Relaxed structures: Fm-3m Pb(111) on Pbcn FeAl3Si2(001)

10 cells of Pb(111) on 3 of FeAl3Si2(001), with [1-21] along [010]; the film is strained by +2.8% and −1.1% in the plane and −0.9% along its normal. The learned potential PET-MAD placed the film on the substrate, for up to three pairs of terminations. DFT then relaxed up to 6 Å on each side of the interface, with the rest of the substrate held and the rest of the film rigid, and the same atoms of each slab alone.

The interface (Al54Fe18Pb50Si36), relaxed in r2SCAN+rVV10:
158
Lattice="0 6.0138 0 -18.0348 0 0 0 0 40.32" pbc="T T F"
Al -12.919 2.239 7.06
Al -6.907 2.239 7.06
Al -0.895 2.239 7.06
Al -14.137 5.245 7.065
Al -8.126 5.245 7.065
Al -2.114 5.245 7.065
Si -15.96 1.048 7.33
Si -9.948 1.048 7.33
Si -3.937 1.048 7.33
Si -17.103 4.057 7.337
Si -11.091 4.057 7.337
Si -5.08 4.057 7.337
Fe -18.002 0.108 8.107
Fe -11.991 0.108 8.107
Fe -5.979 0.108 8.107
Fe -15.056 3.115 8.108
Fe -9.044 3.115 8.108
Fe -3.033 3.115 8.108
Si -14.021 1.059 8.995
Si -8.009 1.059 8.995
Si -1.998 1.059 8.995
Si -13.03 4.059 8.993
Si -7.019 4.059 8.993
Si -1.007 4.059 8.993
Al -17.236 2.217 9.185
Al -11.225 2.217 9.185
Al -5.213 2.217 9.185
Al -15.826 5.23 9.188
Al -9.814 5.23 9.188
Al -3.803 5.23 9.188
Al -15.032 2.993 10.429
Al -9.021 2.993 10.429
Al -3.009 2.993 10.429
Al -12.023 5.995 10.43
Al -6.012 5.995 10.43
Al 0 5.995 10.43
Al -14.186 0.801 11.706
Al -8.175 0.801 11.706
Al -2.163 0.801 11.706
Al -12.866 3.808 11.706
Al -6.854 3.808 11.706
Al -0.843 3.808 11.706
Si -17.052 1.973 11.874
Si -11.04 1.973 11.874
Si -5.029 1.973 11.874
Si -16.012 4.98 11.874
Si -10.001 4.98 11.874
Si -3.989 4.98 11.874
Fe -15.029 2.938 12.77
Fe -9.017 2.938 12.77
Fe -3.006 2.938 12.77
Fe -12.023 5.945 12.77
Fe -6.012 5.945 12.77
Fe 0 5.945 12.77
Si -13.006 1.973 13.666
Si -6.995 1.973 13.666
Si -0.983 1.973 13.666
Si -14.046 4.98 13.666
Si -8.034 4.98 13.666
Si -2.023 4.98 13.666
Al -15.872 0.801 13.834
Al -9.86 0.801 13.834
Al -3.848 0.801 13.834
Al -17.192 3.808 13.834
Al -11.181 3.808 13.834
Al -5.169 3.808 13.834
Al -15.007 2.996 15.11
Al -9.005 3.003 15.121
Al -2.998 2.994 15.101
Al -12.033 6.005 15.115
Al -6.034 6.007 15.116
Al -0.011 6.002 15.106
Al -12.831 2.208 16.398
Al -6.824 2.216 16.413
Al -0.792 2.23 16.35
Al -14.226 5.221 16.396
Al -8.204 5.221 16.417
Al -2.212 5.227 16.352
Si -16.052 1.074 16.566
Si -10.042 1.072 16.58
Si -4.052 1.09 16.564
Si -16.985 4.101 16.57
Si -10.992 4.081 16.576
Si -4.992 4.081 16.569
Fe -0.029 0.115 17.447
Fe -2.974 3.119 17.433
Fe -12.056 0.098 17.464
Fe -6.024 0.101 17.473
Fe -15.008 3.103 17.457
Fe -8.991 3.108 17.484
Si -2.128 1.025 18.189
Si -0.877 4.034 18.21
Si -14.175 1.011 18.274
Si -8.141 1.021 18.298
Si -12.906 4.013 18.26
Si -6.868 4.031 18.301
Al -17.15 2.235 18.588
Al -11.125 2.234 18.617
Al -5.064 2.267 18.624
Al -3.878 5.238 18.599
Al -15.977 5.255 18.641
Al -9.931 5.255 18.62
Al -12.288 0.029 19.849
Al -0.367 0.013 19.84
Al -2.668 3.012 19.814
Al -6.215 0.143 19.863
Al -14.799 3.095 19.852
Al -8.79 3.08 19.88
Pb -4.482 1.767 21.76
Pb -11.338 2.018 21.755
Pb -16.834 4.53 21.754
Pb -10.032 4.98 21.753
Pb -2.691 5.06 21.828
Pb -0.838 1.943 21.942
Pb -13.453 4.582 22.038
Pb -15.231 1.384 22.118
Pb -7.927 1.431 22.052
Pb -6.45 4.349 22.052
Pb -0.869 4.913 24.832
Pb -17.082 1.921 24.936
Pb -13.389 1.888 24.861
Pb -9.886 1.919 24.9
Pb -2.627 1.908 24.894
Pb -11.609 4.922 24.923
Pb -8.098 4.895 24.908
Pb -4.415 4.92 24.884
Pb -6.188 1.888 24.976
Pb -15.317 4.893 24.979
Pb -15.259 2.886 27.692
Pb -11.652 2.886 27.692
Pb -8.045 2.886 27.692
Pb -4.438 2.886 27.692
Pb -0.831 2.886 27.692
Pb -17.062 5.893 27.692
Pb -13.455 5.893 27.692
Pb -9.848 5.893 27.692
Pb -6.241 5.893 27.692
Pb -2.634 5.893 27.692
Pb -15.257 0.836 30.593
Pb -11.65 0.836 30.593
Pb -8.043 0.836 30.593
Pb -4.436 0.836 30.593
Pb -0.829 0.836 30.593
Pb -17.06 3.843 30.593
Pb -13.453 3.843 30.593
Pb -9.846 3.843 30.593
Pb -6.239 3.843 30.593
Pb -2.632 3.843 30.593
Pb -17.052 1.802 33.32
Pb -13.445 1.802 33.32
Pb -9.838 1.802 33.32
Pb -6.231 1.802 33.32
Pb -2.624 1.802 33.32
Pb -15.249 4.809 33.32
Pb -11.642 4.809 33.32
Pb -8.035 4.809 33.32
Pb -4.428 4.809 33.32
Pb -0.821 4.809 33.32

The strained slab of Fm-3m Pb(111) alone (Pb50), relaxed in r2SCAN+rVV10:
50
Lattice="0 6.0138 0 -18.0348 0 0 0 0 25.6" pbc="T T F"
Pb -15.269 1.14 7.311
Pb -11.662 1.14 7.311
Pb -8.055 1.14 7.311
Pb -4.448 1.14 7.311
Pb -0.841 1.14 7.311
Pb -17.073 4.147 7.311
Pb -13.466 4.147 7.311
Pb -9.858 4.147 7.311
Pb -6.252 4.147 7.311
Pb -2.644 4.147 7.311
Pb -17.075 2.058 9.968
Pb -13.468 2.058 9.968
Pb -9.861 2.058 9.968
Pb -6.254 2.058 9.968
Pb -2.647 2.058 9.968
Pb -15.271 5.064 9.968
Pb -11.664 5.064 9.968
Pb -8.057 5.065 9.968
Pb -4.45 5.065 9.968
Pb -0.843 5.064 9.968
Pb -15.275 2.891 12.785
Pb -11.668 2.891 12.785
Pb -8.061 2.891 12.785
Pb -4.454 2.891 12.785
Pb -0.847 2.891 12.785
Pb -17.079 5.898 12.785
Pb -13.472 5.898 12.785
Pb -9.865 5.898 12.785
Pb -6.258 5.898 12.785
Pb -2.651 5.898 12.785
Pb -15.273 0.841 15.686
Pb -11.666 0.841 15.686
Pb -8.059 0.841 15.686
Pb -4.452 0.841 15.686
Pb -0.846 0.841 15.686
Pb -17.077 3.848 15.686
Pb -13.47 3.848 15.686
Pb -9.863 3.848 15.686
Pb -6.256 3.848 15.686
Pb -2.649 3.848 15.686
Pb -17.069 1.808 18.413
Pb -13.462 1.808 18.413
Pb -9.855 1.808 18.413
Pb -6.248 1.808 18.413
Pb -2.641 1.808 18.413
Pb -15.265 4.815 18.413
Pb -11.658 4.815 18.413
Pb -8.051 4.815 18.413
Pb -4.444 4.815 18.413
Pb -0.838 4.815 18.413

The interface (Al54Fe18Pb50Si36), relaxed in r2SCAN+rVV10:
158
Lattice="0 6.0138 0 -18.0348 0 0 0 0 40.32" pbc="T T F"
Al -15.3 3.013 6.574
Al -9.289 3.013 6.574
Al -3.277 3.013 6.574
Al -12.883 2.199 7.795
Al -6.872 2.199 7.795
Al -0.86 2.199 7.795
Al -14.094 5.255 7.814
Al -8.082 5.255 7.814
Al -2.071 5.255 7.814
Si -16.006 1.007 8.065
Si -9.994 1.007 8.065
Si -3.983 1.007 8.065
Si -17.118 4.112 8.115
Si -11.106 4.112 8.115
Si -5.095 4.112 8.115
Fe -18.014 0.113 8.915
Fe -12.002 0.113 8.915
Fe -5.99 0.113 8.915
Fe -15.027 3.127 8.986
Fe -9.016 3.127 8.986
Fe -3.004 3.127 8.986
Si -14.029 1.086 9.775
Si -8.017 1.086 9.775
Si -2.005 1.086 9.775
Si -13.031 4.065 9.795
Si -7.019 4.065 9.795
Si -1.008 4.065 9.795
Al -17.208 2.229 9.962
Al -11.196 2.229 9.962
Al -5.185 2.229 9.962
Al -15.808 5.239 10
Al -9.796 5.239 10
Al -3.785 5.239 10
Al -18.031 6.006 11.243
Al -12.02 6.006 11.243
Al -6.008 6.006 11.243
Al -15.047 2.997 11.273
Al -9.036 2.997 11.273
Al -3.024 2.997 11.273
Al -14.186 0.801 12.537
Al -8.175 0.801 12.537
Al -2.163 0.801 12.537
Al -12.866 3.808 12.537
Al -6.854 3.808 12.537
Al -0.843 3.808 12.537
Si -17.052 1.973 12.705
Si -11.04 1.973 12.705
Si -5.029 1.973 12.705
Si -16.012 4.98 12.705
Si -10.001 4.98 12.705
Si -3.989 4.98 12.705
Fe -15.029 2.938 13.601
Fe -9.017 2.938 13.601
Fe -3.006 2.938 13.601
Fe -12.023 5.945 13.601
Fe -6.012 5.945 13.601
Fe 0 5.945 13.601
Si -13.006 1.973 14.497
Si -6.995 1.973 14.497
Si -0.983 1.973 14.497
Si -14.046 4.98 14.497
Si -8.034 4.98 14.497
Si -2.023 4.98 14.497
Al -15.872 0.801 14.665
Al -9.86 0.801 14.665
Al -3.848 0.801 14.665
Al -17.192 3.808 14.665
Al -11.181 3.808 14.665
Al -5.169 3.808 14.665
Al -15.01 2.978 15.941
Al -9.007 2.98 15.937
Al -2.982 2.997 15.949
Al -12.042 6.002 15.934
Al -6.032 5.998 15.948
Al 0 0.009 15.961
Al -12.844 2.2 17.224
Al -6.831 2.201 17.205
Al -0.796 2.236 17.221
Al -14.23 5.225 17.169
Al -8.23 5.196 17.203
Al -2.178 5.222 17.225
Si -10.04 1.044 17.366
Si -16.014 1.052 17.426
Si -4.014 1.064 17.425
Si -16.993 4.099 17.391
Si -10.983 4.061 17.417
Si -5.006 4.061 17.377
Fe -12.045 0.083 18.226
Fe -6.043 0.087 18.294
Fe -0.025 0.11 18.328
Fe -14.991 3.097 18.28
Fe -8.994 3.085 18.272
Fe -2.983 3.119 18.296
Si -8.136 0.979 19.034
Si -14.02 0.954 19.134
Si -2.075 1.039 19.091
Si -6.927 4.042 19.059
Si -12.915 4.106 19.051
Si -0.878 4.075 19.106
Al -11.152 2.087 19.393
Al -17.115 2.294 19.351
Al -5.135 2.255 19.373
Al -15.879 5.213 19.401
Al -3.972 5.24 19.372
Al -10.022 5.235 19.462
Al -14.681 2.94 20.634
Al -8.869 2.88 20.635
Al -2.831 3.072 20.682
Pb -6.397 0.314 21.247
Pb -17.803 0.36 21.348
Pb -11.951 3.914 21.823
Pb -2.983 0.263 22.054
Pb -10.265 0.812 22.274
Pb -13.614 0.876 22.399
Pb -5.109 3.1 22.432
Pb -0.723 3.339 22.535
Pb -15.657 4.424 22.741
Pb -8.237 4.267 22.919
Pb -11.935 1.629 25.237
Pb -2.885 4.593 25.24
Pb -1.16 1.535 25.307
Pb -15.54 1.603 25.291
Pb -8.329 1.575 25.306
Pb -4.655 1.57 25.296
Pb -13.635 4.61 25.382
Pb -10.287 4.604 25.395
Pb -17.409 4.687 25.434
Pb -6.358 4.703 25.43
Pb -17.326 2.586 28.102
Pb -13.719 2.586 28.102
Pb -10.112 2.586 28.102
Pb -6.505 2.586 28.102
Pb -2.898 2.586 28.102
Pb -15.523 5.593 28.102
Pb -11.916 5.593 28.102
Pb -8.309 5.593 28.102
Pb -4.702 5.593 28.102
Pb -1.095 5.593 28.102
Pb -17.324 0.536 31.003
Pb -13.717 0.536 31.003
Pb -10.11 0.536 31.003
Pb -6.503 0.536 31.003
Pb -2.896 0.536 31.003
Pb -15.521 3.543 31.003
Pb -11.914 3.543 31.003
Pb -8.307 3.543 31.003
Pb -4.7 3.543 31.003
Pb -1.093 3.543 31.003
Pb -15.513 1.503 33.73
Pb -11.906 1.503 33.73
Pb -8.299 1.503 33.73
Pb -4.692 1.503 33.73
Pb -1.085 1.503 33.73
Pb -17.316 4.51 33.73
Pb -13.709 4.51 33.73
Pb -10.102 4.51 33.73
Pb -6.495 4.51 33.73
Pb -2.888 4.51 33.73

The interface (Al54Fe18Pb50Si36), relaxed in r2SCAN+rVV10:
158
Lattice="0 6.0138 0 -18.0348 0 0 0 0 40.32" pbc="T T F"
Al -17.575 0.04 6.821
Al -11.564 0.04 6.821
Al -5.552 0.04 6.821
Al -15.456 3.066 6.827
Al -9.445 3.066 6.827
Al -3.433 3.066 6.827
Al -12.943 2.245 8.09
Al -6.932 2.245 8.09
Al -0.92 2.245 8.09
Al -14.107 5.256 8.095
Al -8.095 5.256 8.095
Al -2.084 5.256 8.095
Si -15.924 1.073 8.481
Si -9.913 1.073 8.481
Si -3.901 1.073 8.481
Si -17.132 4.074 8.484
Si -11.12 4.074 8.484
Si -5.109 4.074 8.484
Fe -18.007 0.127 9.267
Fe -11.996 0.127 9.267
Fe -5.984 0.127 9.267
Fe -15.049 3.136 9.274
Fe -9.038 3.136 9.274
Fe -3.026 3.136 9.274
Si -13.985 1.097 10.131
Si -7.973 1.097 10.131
Si -1.962 1.097 10.131
Si -13.063 4.097 10.13
Si -7.051 4.097 10.13
Si -1.04 4.097 10.13
Al -17.26 2.235 10.336
Al -11.249 2.235 10.336
Al -5.237 2.235 10.336
Al -15.8 5.25 10.337
Al -9.789 5.25 10.337
Al -3.777 5.25 10.337
Al -15.054 2.996 11.6
Al -9.042 2.996 11.6
Al -3.031 2.996 11.6
Al -18.015 5.997 11.598
Al -12.003 5.997 11.598
Al -5.992 5.997 11.598
Al -14.186 0.801 12.875
Al -8.175 0.801 12.875
Al -2.163 0.801 12.875
Al -12.866 3.808 12.875
Al -6.854 3.808 12.875
Al -0.843 3.808 12.875
Si -17.052 1.973 13.043
Si -11.04 1.973 13.043
Si -5.029 1.973 13.043
Si -16.012 4.98 13.043
Si -10.001 4.98 13.043
Si -3.989 4.98 13.043
Fe -15.029 2.938 13.94
Fe -9.017 2.938 13.94
Fe -3.006 2.938 13.94
Fe -12.023 5.945 13.94
Fe -6.012 5.945 13.94
Fe 0 5.945 13.94
Si -13.006 1.973 14.836
Si -6.995 1.973 14.836
Si -0.983 1.973 14.836
Si -14.046 4.98 14.836
Si -8.034 4.98 14.836
Si -2.023 4.98 14.836
Al -15.876 0.797 15.006
Al -9.864 0.792 15.01
Al -3.853 0.801 15.008
Al -17.189 3.804 15.006
Al -11.18 3.809 15.006
Al -5.167 3.801 15.01
Al -15.016 2.986 16.284
Al -9.007 2.982 16.277
Al -2.995 2.994 16.288
Al -12.039 6.003 16.288
Al -6.031 5.989 16.279
Al -0.014 5.992 16.286
Al -12.831 2.212 17.544
Al -6.812 2.224 17.521
Al -0.792 2.221 17.536
Al -14.239 5.221 17.539
Al -8.23 5.23 17.525
Al -2.202 5.218 17.539
Si -16.05 1.051 17.738
Si -4.04 1.062 17.705
Si -17.023 4.057 17.743
Si -11.001 4.067 17.701
Si -10.027 1.052 17.771
Si -5.013 4.062 17.769
Fe -12.051 0.101 18.63
Fe -6.045 0.098 18.593
Fe -0.04 0.096 18.623
Fe -15.001 3.101 18.62
Fe -8.993 3.104 18.583
Fe -2.988 3.11 18.63
Si -2.124 1.067 19.332
Si -12.91 4.064 19.345
Si -14.13 1.034 19.388
Si -8.061 1.073 19.375
Si -0.915 4.043 19.399
Si -6.984 4.079 19.377
Al -17.104 2.192 19.709
Al -11.107 2.246 19.692
Al -5.136 2.163 19.702
Al -9.923 5.147 19.715
Al -15.967 5.207 19.703
Al -3.914 5.249 19.684
Pb -12.124 0.14 21.629
Pb -14.336 3.126 21.632
Pb -0.875 0.12 21.68
Pb -3.034 3.148 21.653
Pb -5.095 0.264 22.14
Pb -8.499 0.373 22.185
Pb -6.759 3.355 22.19
Pb -10.198 3.278 22.272
Pb -17.64 3.159 22.441
Pb -15.625 0.149 22.461
Pb -3.13 0.908 24.991
Pb -12.177 3.924 25.013
Pb -17.661 0.863 25.129
Pb -13.83 0.932 25.131
Pb -10.413 0.871 25.086
Pb -15.662 3.876 25.137
Pb -4.868 3.894 25.071
Pb -1.454 3.929 25.129
Pb -6.718 0.904 25.152
Pb -8.527 3.925 25.16
Pb -15.753 1.895 27.861
Pb -12.146 1.895 27.861
Pb -8.539 1.895 27.861
Pb -4.932 1.895 27.861
Pb -1.325 1.895 27.861
Pb -17.556 4.901 27.861
Pb -13.95 4.901 27.861
Pb -10.343 4.901 27.861
Pb -6.736 4.901 27.861
Pb -3.129 4.901 27.861
Pb -17.555 2.852 30.762
Pb -13.948 2.852 30.762
Pb -10.341 2.852 30.762
Pb -6.734 2.852 30.762
Pb -3.127 2.852 30.762
Pb -15.751 5.858 30.762
Pb -12.144 5.858 30.762
Pb -8.537 5.858 30.762
Pb -4.93 5.858 30.762
Pb -1.323 5.858 30.762
Pb -17.547 0.811 33.488
Pb -13.94 0.811 33.488
Pb -10.333 0.811 33.488
Pb -6.726 0.811 33.488
Pb -3.119 0.811 33.488
Pb -15.743 3.818 33.488
Pb -12.136 3.818 33.488
Pb -8.529 3.818 33.488
Pb -4.922 3.818 33.488
Pb -1.315 3.818 33.488
